Relaxed structures: Fm-3m Pt(100) on I4/mmm Y2BiO2(001)

2 cells of Pt(100) on 1 of Y2BiO2(001), with [010] along [010]; the film is strained by −2.0% and −2.0% in the plane and +3.1% along its normal. The learned potential PET-MAD placed the film on the substrate, for up to three pairs of terminations. DFT then relaxed up to 6 Å on each side of the interface, with the rest of the substrate held and the rest of the film rigid, and the same atoms of each slab alone.

The interface (Bi2O4Pt12Y4), relaxed in r2SCAN+rVV10:
22
Lattice="3.8552 0 0 0 3.8552 0 0 0 38.4" pbc="T T F"
Bi 3.847 3.854 7.288
Y 1.917 1.928 9.752
O 1.919 0.001 10.871
O 3.847 1.929 10.871
Y 3.845 0.002 11.959
Bi 1.928 1.928 14.168
Y 0 0.013 16.503
O 1.927 0.013 17.564
O 0 1.94 17.564
Y 1.928 1.941 18.704
Pt 1.928 0.014 21.112
Pt 0 1.942 21.112
Pt 0 0.014 23.093
Pt 1.928 1.942 23.13
Pt 1.927 0.015 25.119
Pt 0 1.942 25.119
Pt 3.854 0.015 27.113
Pt 1.927 1.942 27.113
Pt 1.926 0.014 29.134
Pt 3.853 1.941 29.134
Pt 3.852 0.013 31.105
Pt 1.924 1.941 31.105

The strained slab of Fm-3m Pt(100) alone (Pt12), relaxed in r2SCAN+rVV10:
12
Lattice="3.8552 0 0 0 3.8552 0 0 0 23.04" pbc="T T F"
Pt 1.932 0.02 6.555
Pt 0.004 1.947 6.554
Pt 0.005 0.019 8.518
Pt 1.933 1.947 8.518
Pt 1.933 0.018 10.522
Pt 0.006 1.946 10.522
Pt 0.006 0.018 12.527
Pt 1.934 1.945 12.527
Pt 1.933 0.017 14.548
Pt 0.005 1.944 14.548
Pt 0.004 0.016 16.519
Pt 1.931 1.944 16.519

The interface (Bi2O4Pt12Y4), relaxed in r2SCAN+rVV10:
22
Lattice="3.8552 0 0 0 3.8552 0 0 0 38.4" pbc="T T F"
Y 1.924 1.931 7.664
O 1.926 0.003 8.636
O 3.852 1.931 8.633
Y 3.85 0.001 9.86
Bi 1.928 1.928 11.922
Y 0.001 0.004 14
O 1.928 0.004 15.183
O 0 1.931 15.183
Y 1.928 1.932 16.215
Bi 0.008 0.009 18.589
Pt 1.938 0.011 20.569
Pt 0.011 1.938 20.568
Pt 0.011 0.011 22.577
Pt 1.938 1.938 22.671
Pt 1.938 0.011 24.636
Pt 0.011 1.939 24.636
Pt 0.011 0.011 26.638
Pt 1.938 1.939 26.638
Pt 1.937 0.01 28.659
Pt 0.009 1.937 28.659
Pt 0.008 0.01 30.63
Pt 1.935 1.937 30.63
